Relaxed structures from a DFT study of these cases:
- the reaction In* + H(Me2amd)(g) → In(Me2amd)* + H* (on O) (Me2amd = N,N'-dimethylacetamidinate) at a top In atom (originally bonded to 5 O) on bare bixbyite In2O3(111)
- a top In atom (originally bonded to 5 O) carrying 1 Me2amd (the surface has 1 H on its O atoms; Me2amd = N,N'-dimethylacetamidinate) on bare bixbyite In2O3(111)

They can include metastable forms and reference structures, such as a clean host or a free molecule. Learned potentials proposed many of the starting structures, and made any amorphous part.

A slab (C4H10In48N2O72), relaxed in r2SCAN+rVV10 with the first 40 atoms held:
136
Lattice="14.3236 0 0 -7.1618 12.4046 0 0 0 27.5" pbc="T T F"
O -0.072 6.263 6
O 1.769 9.211 6
O -1.705 9.331 6
O 3.417 6.011 6.369
O -3.668 6.436 6.37
O 0.243 12.359 6.369
O 10.505 0.03 6.508
O 8.788 2.981 6.468
O 1.933 3.287 6.508
O 5.347 3.3 6.468
O 7.343 6.12 6.468
O 9.039 9.083 6.508
In -0.003 8.268 6.784
In 6.966 1.944 6.857
In 9.152 5.06 6.857
In 5.36 5.396 6.857
In -1.804 5.543 6.966
In 3.259 8.071 6.965
In -1.463 11.191 6.966
In 10.611 2.016 7.104
In 3.6 2.203 7.105
In 1.517 5.307 7.093
In 7.267 8.181 7.105
In -3.327 8.433 7.094
In 1.802 11.065 7.093
In 0.326 2.225 7.333
In -5.4 11.005 7.333
In 5.066 11.575 7.333
O 1.904 0.682 7.372
O 12.775 1.308 7.37
O 6.798 10.41 7.373
O 5.116 0.781 7.595
O 11.085 4.04 7.595
O 5.277 7.579 7.595
O -0.346 4.232 7.854
O 3.665 9.989 7.854
O -3.326 10.585 7.854
O 1.596 7.308 8.069
O -1.633 7.364 8.07
O 0.03 10.133 8.069
O 8.809 5.136 8.95
O 7.219 2.202 8.96
O 5.454 5.048 8.963
O 10.523 1.815 9.238
O 3.47 2.387 9.24
O 7.488 8.207 9.221
O 1.939 4.861 9.372
O -3.907 8.293 9.364
O 1.973 11.656 9.359
O 0.305 1.995 9.464
O -5.601 11.14 9.467
O 5.285 11.69 9.472
In 10.51 3.992 9.739
In 2.041 0.826 9.813
In 5.34 1.313 9.783
In 12.584 1.365 9.804
In 5.578 7.111 9.783
In 6.842 10.198 9.789
In 0.02 4.136 9.968
In 7.147 4.13 10.004
In -3.583 10.331 9.968
In 3.571 10.34 9.961
In 1.773 6.901 10.139
In -2.038 7.432 10.115
In 0.304 10.461 10.115
In 8.706 1.148 10.187
In 3.822 4.293 10.219
In 8.976 6.976 10.158
O -0.316 6.243 10.488
O 1.876 9.007 10.457
O -1.571 9.525 10.48
O -1.94 3.413 10.556
O 5.172 9.035 10.563
O -3.279 12.375 10.586
O 6.816 0.063 10.715
O 10.856 5.879 10.71
O 3.801 6.455 10.784
O 7.151 6.093 10.938
O 5.541 3.096 11.043
O 8.875 3.216 10.993
O 7.124 10.492 11.839
O 1.52 0.913 11.862
O 12.752 1.012 11.892
O 0.295 3.947 12.142
O -3.84 10.074 12.094
O 3.502 10.707 12.069
O 9.04 0.699 12.348
O 3.24 4.181 12.264
O 9.21 7.493 12.338
O 1.508 6.983 12.511
In -0.321 6.042 12.622
O -1.91 7.579 12.586
In 2.094 9.105 12.586
In -1.748 9.658 12.613
O 0.365 10.273 12.561
In -1.627 3.02 12.743
In 7.033 0.101 12.843
In 10.722 6.08 12.834
In 5.335 9.569 12.838
In -3.845 12.193 12.821
In 1.88 2.734 12.889
In 11.051 0.198 12.959
In 3.651 6.184 13.043
In 7.381 6.35 13.046
In 8.621 9.463 12.978
In 7.145 12.311 13.029
In 8.93 2.877 13.092
In 5.136 3.266 13.227
O 5.608 5.358 13.279
O 3.781 8.271 13.448
O 3.631 1.732 13.478
O 6.976 2.134 13.525
O -1.93 4.99 13.461
O 9.004 4.973 13.476
O -1.88 11.563 13.458
O 10.9 2.26 13.583
O 6.927 8.336 13.596
O -5.492 11.342 13.924
O 5.398 11.473 13.915
O 0.073 1.984 14.044
H 1.739 7.139 14.95
H 0.022 1.953 15.006
N 2.918 5.43 15.002
N 4.424 3.674 15.337
C 1.923 6.298 15.616
H 5.825 2.191 15.735
C 3.459 4.46 15.764
H 0.957 5.794 15.783
C 4.951 2.635 16.214
H 4.232 1.825 16.382
H 2.244 6.715 16.576
H 5.274 3.031 17.182
C 2.912 4.285 17.165
H 1.828 4.395 17.177
H 3.163 3.316 17.582
H 3.317 5.055 17.827

A slab (C4H10In48N2O72), relaxed in r2SCAN+rVV10 with the first 40 atoms held:
136
Lattice="14.3236 0 0 -7.1618 12.4046 0 0 0 27.5" pbc="T T F"
O -0.072 6.263 6
O 1.769 9.211 6
O -1.705 9.331 6
O 3.417 6.011 6.369
O -3.668 6.436 6.37
O 0.243 12.359 6.369
O 10.505 0.03 6.508
O 8.788 2.981 6.468
O 1.933 3.287 6.508
O 5.347 3.3 6.468
O 7.343 6.12 6.468
O 9.039 9.083 6.508
In -0.003 8.268 6.784
In 6.966 1.944 6.857
In 9.152 5.06 6.857
In 5.36 5.396 6.857
In -1.804 5.543 6.966
In 3.259 8.071 6.965
In -1.463 11.191 6.966
In 10.611 2.016 7.104
In 3.6 2.203 7.105
In 1.517 5.307 7.093
In 7.267 8.181 7.105
In -3.327 8.433 7.094
In 1.802 11.065 7.093
In 0.326 2.225 7.333
In -5.4 11.005 7.333
In 5.066 11.575 7.333
O 1.904 0.682 7.372
O 12.775 1.308 7.37
O 6.798 10.41 7.373
O 5.116 0.781 7.595
O 11.085 4.04 7.595
O 5.277 7.579 7.595
O -0.346 4.232 7.854
O 3.665 9.989 7.854
O -3.326 10.585 7.854
O 1.596 7.308 8.069
O -1.633 7.364 8.07
O 0.03 10.133 8.069
O 7.217 2.198 8.96
O 5.45 5.042 8.965
O 8.808 5.143 8.954
O 10.512 1.815 9.232
O 3.485 2.377 9.238
O 7.489 8.217 9.23
O 1.933 4.858 9.368
O -3.913 8.292 9.357
O 1.975 11.644 9.369
O 0.303 1.986 9.47
O -5.596 11.164 9.479
O 5.275 11.679 9.463
In 5.35 1.3 9.766
In 12.573 1.361 9.815
In 10.525 3.988 9.751
In 5.593 7.124 9.76
In 6.849 10.225 9.824
In 2.037 0.857 9.875
In 0.009 4.13 9.985
In 7.155 4.131 9.987
In -3.586 10.328 9.955
In 3.576 10.334 9.973
In 1.735 6.903 10.113
In -2.048 7.437 10.115
In 0.305 10.453 10.116
In 8.712 1.143 10.191
In 3.801 4.266 10.205
In 8.972 6.977 10.167
O -0.315 6.28 10.487
O 1.869 8.992 10.482
O -1.573 9.529 10.48
O -1.936 3.405 10.573
O 5.183 9.033 10.586
O -3.26 12.368 10.588
O 6.818 0.058 10.709
O 10.845 5.886 10.711
O 3.785 6.46 10.711
O 5.544 3.096 11.044
O 8.869 3.218 10.99
O 7.122 6.086 10.954
O 1.689 1.028 11.949
O 12.705 0.958 11.859
O 7.124 10.575 11.869
O 0.326 4.048 12.113
O -3.851 10.046 12.073
O 3.482 10.689 12.088
O 9.021 0.69 12.35
O 3.299 4.157 12.303
O 9.197 7.496 12.342
In -0.342 6.037 12.626
O 1.533 6.955 12.584
O -1.915 7.58 12.59
In 2.085 9.1 12.615
In -1.756 9.654 12.612
O 0.353 10.266 12.585
In 7.026 0.1 12.834
In -1.551 2.96 12.83
In 10.706 6.061 12.839
In 3.655 6.238 12.845
In -3.881 12.147 12.762
In 5.34 9.618 12.856
In 11.047 0.199 12.976
In 8.597 9.489 12.973
In -0.011 0.032 13.148
In 8.942 2.875 13.088
In 7.373 6.383 13.051
In 1.772 2.861 13.186
In 5.196 3.339 13.185
O -1.961 4.976 13.45
O 5.551 5.442 13.377
O 3.795 8.243 13.448
O -1.908 11.578 13.427
O 6.965 2.152 13.517
O 8.955 4.978 13.479
O 3.722 1.669 13.636
O 10.881 2.256 13.577
O 6.915 8.359 13.597
O -5.473 11.347 13.934
O 5.38 11.471 13.942
O -0.016 1.995 13.967
H 3.905 1.667 14.588
N 2.243 4.093 15.01
H 0.164 4.256 15.027
N 4.506 3.628 15.348
H 0.995 5.783 15.413
C 1.023 4.689 15.542
C 3.374 4.222 15.715
H 6.454 3.095 15.823
H 6.103 4.794 16.146
C 5.687 3.779 16.19
H 0.869 4.48 16.605
H 2.677 5.919 16.848
C 3.348 5.071 16.966
H 5.492 3.529 17.236
H 4.335 5.449 17.211
H 2.987 4.486 17.816

A slab (C4H10In48N2O72), relaxed in r2SCAN+rVV10 with the first 40 atoms held:
136
Lattice="14.3236 0 0 -7.1618 12.4046 0 0 0 27.5" pbc="T T F"
O -0.072 6.263 6
O 1.769 9.211 6
O -1.705 9.331 6
O 3.417 6.011 6.369
O -3.668 6.436 6.37
O 0.243 12.359 6.369
O 10.505 0.03 6.508
O 8.788 2.981 6.468
O 1.933 3.287 6.508
O 5.347 3.3 6.468
O 7.343 6.12 6.468
O 9.039 9.083 6.508
In -0.003 8.268 6.784
In 6.966 1.944 6.857
In 9.152 5.06 6.857
In 5.36 5.396 6.857
In -1.804 5.543 6.966
In 3.259 8.071 6.965
In -1.463 11.191 6.966
In 10.611 2.016 7.104
In 3.6 2.203 7.105
In 1.517 5.307 7.093
In 7.267 8.181 7.105
In -3.327 8.433 7.094
In 1.802 11.065 7.093
In 0.326 2.225 7.333
In -5.4 11.005 7.333
In 5.066 11.575 7.333
O 1.904 0.682 7.372
O 12.775 1.308 7.37
O 6.798 10.41 7.373
O 5.116 0.781 7.595
O 11.085 4.04 7.595
O 5.277 7.579 7.595
O -0.346 4.232 7.854
O 3.665 9.989 7.854
O -3.326 10.585 7.854
O 1.596 7.308 8.069
O -1.633 7.364 8.07
O 0.03 10.133 8.069
O 8.81 5.135 8.95
O 7.214 2.205 8.961
O 5.435 5.044 8.973
O 10.517 1.814 9.234
O 3.486 2.381 9.239
O 7.481 8.216 9.229
O 1.936 4.857 9.377
O -3.912 8.291 9.351
O 1.974 11.652 9.361
O 0.308 1.993 9.471
O -5.595 11.147 9.472
O 5.282 11.684 9.467
In 10.522 3.988 9.75
In 2.047 0.836 9.811
In 5.352 1.308 9.768
In 12.58 1.365 9.824
In 5.567 7.107 9.792
In 6.844 10.212 9.822
In 7.147 4.135 9.993
In -0.008 4.15 9.963
In -3.583 10.322 9.951
In 3.576 10.342 9.967
In 1.764 6.899 10.138
In -2.049 7.439 10.11
In 0.309 10.455 10.111
In 8.713 1.148 10.187
In 3.799 4.271 10.242
In 8.971 6.977 10.154
O -0.32 6.284 10.471
O 1.877 9.003 10.467
O -1.571 9.531 10.478
O -1.942 3.405 10.574
O 5.171 9.028 10.581
O -3.254 12.364 10.577
O 6.822 0.061 10.706
O 10.847 5.887 10.708
O 3.786 6.415 10.818
O 7.142 6.09 10.935
O 8.866 3.217 10.991
O 5.54 3.09 11.059
O 1.666 0.944 11.881
O 12.729 0.977 11.881
O 7.115 10.56 11.869
O 0.303 4.06 12.086
O -3.851 10.04 12.07
O 3.489 10.709 12.076
O 9.03 0.701 12.349
O 3.261 4.05 12.335
O 9.2 7.497 12.336
O 1.505 6.982 12.532
In -0.352 6.061 12.608
O -1.928 7.589 12.588
In 2.094 9.108 12.599
In -1.752 9.661 12.608
O 0.354 10.275 12.582
In -3.88 12.13 12.742
In 7.037 0.097 12.828
In -1.548 2.977 12.844
In 10.709 6.065 12.834
In 5.329 9.601 12.86
In 11.053 0.203 12.972
In 1.737 2.773 12.968
In 3.611 6.184 13.046
In 7.383 6.379 13.037
In 8.593 9.479 12.971
In 14.307 0.004 13.148
In 8.947 2.876 13.087
In 5.209 3.348 13.215
O 5.59 5.42 13.269
O -1.912 11.592 13.422
O 6.966 2.138 13.524
O -1.948 4.989 13.453
O 8.974 4.974 13.475
O 3.779 8.269 13.458
O 10.893 2.259 13.584
O 6.917 8.353 13.6
O 3.632 1.666 13.692
O -5.47 11.343 13.931
O 5.381 11.473 13.946
O 0.064 2.013 13.955
H 3.744 1.557 14.644
H 1.537 6.857 14.889
N 2.961 5.35 15.018
N 4.574 3.688 15.357
C 1.911 6.156 15.634
H 6.104 2.335 15.738
C 3.622 4.49 15.808
H 1.063 5.551 15.979
C 5.314 2.843 16.291
H 2.266 6.75 16.483
H 4.692 2.073 16.767
H 5.793 3.42 17.089
C 3.23 4.446 17.267
H 2.155 4.29 17.362
H 3.454 5.402 17.745
H 3.736 3.663 17.817

A slab (C4H10In48N2O72), relaxed in r2SCAN+rVV10 with the first 40 atoms held:
136
Lattice="14.3236 0 0 -7.1618 12.4046 0 0 0 27.5" pbc="T T F"
O -0.072 6.263 6
O 1.769 9.211 6
O -1.705 9.331 6
O 3.417 6.011 6.369
O -3.668 6.436 6.37
O 0.243 12.359 6.369
O 10.505 0.03 6.508
O 8.788 2.981 6.468
O 1.933 3.287 6.508
O 5.347 3.3 6.468
O 7.343 6.12 6.468
O 9.039 9.083 6.508
In -0.003 8.268 6.784
In 6.966 1.944 6.857
In 9.152 5.06 6.857
In 5.36 5.396 6.857
In -1.804 5.543 6.966
In 3.259 8.071 6.965
In -1.463 11.191 6.966
In 10.611 2.016 7.104
In 3.6 2.203 7.105
In 1.517 5.307 7.093
In 7.267 8.181 7.105
In -3.327 8.433 7.094
In 1.802 11.065 7.093
In 0.326 2.225 7.333
In -5.4 11.005 7.333
In 5.066 11.575 7.333
O 1.904 0.682 7.372
O 12.775 1.308 7.37
O 6.798 10.41 7.373
O 5.116 0.781 7.595
O 11.085 4.04 7.595
O 5.277 7.579 7.595
O -0.346 4.232 7.854
O 3.665 9.989 7.854
O -3.326 10.585 7.854
O 1.596 7.308 8.069
O -1.633 7.364 8.07
O 0.03 10.133 8.069
O 7.233 2.191 8.955
O 5.472 5.047 8.955
O 8.811 5.142 8.952
O 10.527 1.814 9.236
O 3.478 2.378 9.234
O 7.485 8.209 9.225
O 1.935 4.857 9.352
O -3.915 8.302 9.367
O 1.98 11.644 9.367
O 0.301 1.99 9.466
O -5.604 11.165 9.477
O 5.279 11.686 9.476
In 10.521 3.995 9.738
In 5.347 1.302 9.777
In 12.582 1.363 9.803
In 5.579 7.116 9.778
In 6.847 10.207 9.797
In 2.034 0.856 9.881
In 0.033 4.122 9.979
In 7.164 4.124 9.996
In -3.592 10.345 9.972
In 3.572 10.328 9.971
In 1.765 6.896 10.123
In -2.048 7.441 10.111
In 0.307 10.451 10.117
In 8.714 1.141 10.184
In 3.833 4.285 10.161
In 8.97 6.98 10.164
O -0.319 6.246 10.472
O 1.873 8.996 10.471
O -1.577 9.532 10.479
O -1.933 3.413 10.56
O 5.179 9.035 10.575
O -3.283 12.387 10.606
O 6.822 0.053 10.714
O 10.85 5.884 10.709
O 3.792 6.463 10.746
O 7.136 6.086 10.947
O 5.577 3.081 11.025
O 8.891 3.214 10.99
O 7.125 10.506 11.846
O 1.539 1.012 11.94
O 12.747 1.006 11.888
O -3.845 10.089 12.098
O 3.502 10.671 12.096
O 0.301 3.964 12.165
O 3.289 4.161 12.172
O 9.055 0.683 12.336
O 9.191 7.498 12.338
O 1.505 6.947 12.526
In -0.362 6.035 12.592
O -1.924 7.583 12.576
In 2.09 9.071 12.603
In -1.759 9.667 12.611
O 0.367 10.253 12.574
In -1.617 3.014 12.75
In 7.048 0.088 12.84
In 10.694 6.081 12.832
In 5.331 9.558 12.848
In -3.85 12.233 12.839
In 11.058 0.185 12.961
In 3.591 6.129 12.978
In 8.619 9.477 12.98
In 7.159 12.341 13.03
In 1.917 2.865 13.09
In 8.948 2.873 13.085
In 7.345 6.353 13.05
In 5.163 3.24 13.185
O 5.555 5.368 13.324
O -1.968 4.987 13.45
O 3.664 1.753 13.518
O 7.003 2.125 13.517
O 8.969 4.974 13.476
O 3.778 8.2 13.454
O -1.877 11.572 13.452
O 10.903 2.249 13.591
O 6.923 8.342 13.607
O -5.49 11.353 13.931
O 5.409 11.471 13.916
O 0.018 2.004 14.085
H 0.835 5.787 14.611
N 2.564 4.646 14.82
H -0.115 1.954 15.038
N 4.589 3.636 15.352
C 1.382 5.275 15.404
C 3.472 4.171 15.741
H 6.424 2.768 15.766
H 0.686 4.567 15.869
H 1.618 6.053 16.138
C 5.552 3.124 16.314
H 5.154 2.274 16.878
H 5.881 3.891 17.021
C 3.141 4.287 17.21
H 2.134 3.922 17.412
H 3.169 5.334 17.523
H 3.837 3.732 17.828
